Relaxed surfaces of Fe3Pt (Fm-3m)

Miller indices refer to the conventional cell with roughly a = 5.9 Å. A slab's termination, or an adsorbate's site, needn't be the most stable one. Unless it was free, the lattice is the bulk crystal's, which may come from another functional.

A (110) slab (15 Fe and 5 Pt atoms, net moment 47 μB), relaxed in r2SCAN:
20
Lattice="4.1881 0 0 0 5.9229 0 0 0 22.5963" pbc="T T F"
Fe 2.094 1.474 7.075
Fe 2.094 4.449 7.075
Fe 0 0 7.225
Pt 0 2.961 7.171
Pt 2.094 0 9.198
Fe 0 1.483 9.206
Fe 2.094 2.961 9.2
Fe 0 4.44 9.206
Fe 0 0 11.298
Fe 2.094 1.481 11.298
Pt 0 2.961 11.298
Fe 2.094 4.442 11.298
Pt 2.094 0 13.399
Fe 0 1.483 13.39
Fe 2.094 2.961 13.396
Fe 0 4.44 13.39
Fe 0 0 15.371
Pt 0 2.961 15.425
Fe 2.094 1.474 15.521
Fe 2.094 4.449 15.521

A (111) slab (9 Fe and 3 Pt atoms, net moment 28.8 μB), relaxed in r2SCAN with the first 4 atoms held:
12
Lattice="4.1881 0 0 -2.0941 3.627 0 0 0 23.6239" pbc="T T F"
Fe 0 2.418 10.53
Fe 2.094 1.209 11.384
Pt 0 0 12.239
Fe 0 2.418 13.094
Fe 0 0 7.386
Fe 0 2.418 8.107
Pt 2.094 1.209 8.674
Fe 0 0 9.709
Fe 2.094 1.209 13.97
Fe 0 0 14.894
Pt 0 2.418 15.613
Fe 2.094 1.209 16.367

A (331) slab (48 Fe and 16 Pt atoms, net moment 151.9 μB), relaxed in r2SCAN:
64
Lattice="4.1881 0 0 0 18.2556 0 0 0 25.0905" pbc="T T F"
Fe 0 18.027 7.333
Fe 2.094 16.553 7.523
Fe 0 7.572 7.563
Pt 2.094 6.159 7.903
Pt 0 15.239 7.916
Fe 0 4.72 8.082
Fe 2.094 13.807 8.118
Fe 2.094 3.346 8.541
Fe 0 12.467 8.66
Fe 0 1.967 8.826
Fe 2.094 11.067 8.78
Pt 2.094 0.499 8.876
Pt 0 9.642 9.113
Fe 2.094 8.232 9.339
Fe 0 17.261 9.526
Fe 0 6.745 9.806
Fe 2.094 15.813 9.863
Fe 2.094 5.28 10.196
Fe 0 14.405 10.26
Pt 0 3.859 10.499
Pt 2.094 12.965 10.549
Fe 2.094 2.366 10.791
Fe 0 11.515 10.9
Fe 0 0.958 11.143
Fe 2.094 10.092 11.171
Fe 2.094 17.796 11.425
Fe 0 8.676 11.491
Pt 2.094 7.247 11.812
Pt 0 16.359 11.926
Fe 0 5.792 12.195
Fe 2.094 14.906 12.245
Fe 2.094 4.325 12.507
Fe 0 13.45 12.583
Fe 0 2.869 12.845
Fe 2.094 11.983 12.896
Pt 2.094 1.416 13.164
Pt 0 10.528 13.279
Fe 2.094 9.099 13.599
Fe 0 18.235 13.665
Fe 0 7.683 13.92
Fe 2.094 16.817 13.947
Fe 2.094 6.26 14.191
Fe 0 15.409 14.299
Pt 0 4.81 14.542
Pt 2.094 13.916 14.591
Fe 2.094 3.37 14.831
Fe 0 12.495 14.894
Fe 0 1.962 15.227
Fe 2.094 11.03 15.285
Fe 2.094 0.514 15.565
Fe 0 9.544 15.752
Pt 2.094 8.133 15.977
Pt 0 17.276 16.214
Fe 0 6.709 16.311
Fe 2.094 15.808 16.264
Fe 2.094 5.308 16.43
Fe 0 14.429 16.549
Fe 0 3.969 16.972
Fe 2.094 13.056 17.009
Pt 2.094 2.536 17.175
Pt 0 11.616 17.188
Fe 2.094 10.203 17.528
Fe 0 1.222 17.568
Fe 2.094 18.004 17.758

A (211) slab (27 Fe and 9 Pt atoms, net moment 85.7 μB), relaxed in r2SCAN:
36
Lattice="4.1881 0 0 0 10.2588 0 0 0 23.8921" pbc="T T F"
Fe 2.094 0.995 7.16
Fe 2.094 6.126 7.207
Fe 2.094 3.525 7.282
Pt 2.094 8.708 7.269
Fe 0 2.487 8.234
Pt 0 5.075 8.196
Fe 0 7.647 8.203
Fe 0 -0.001 8.318
Fe 2.094 4.289 9.534
Fe 2.094 6.826 9.521
Pt 2.094 1.727 9.552
Fe 2.094 9.431 9.582
Fe 0 0.859 10.749
Fe 0 3.417 10.741
Fe 0 5.945 10.683
Pt 0 8.514 10.715
Fe 2.094 0 11.946
Pt 2.094 5.129 11.946
Fe 2.094 7.679 11.94
Fe 2.094 2.58 11.952
Fe 0 9.4 13.143
Pt 0 1.745 13.177
Fe 0 4.314 13.209
Fe 0 6.842 13.151
Fe 2.094 0.828 14.311
Pt 2.094 8.532 14.34
Fe 2.094 3.433 14.371
Fe 2.094 5.97 14.358
Fe 0 0.001 15.574
Fe 0 2.612 15.689
Pt 0 5.183 15.696
Fe 0 7.771 15.658
Pt 2.094 1.551 16.623
Fe 2.094 6.734 16.61
Fe 2.094 4.132 16.685
Fe 2.094 9.264 16.732
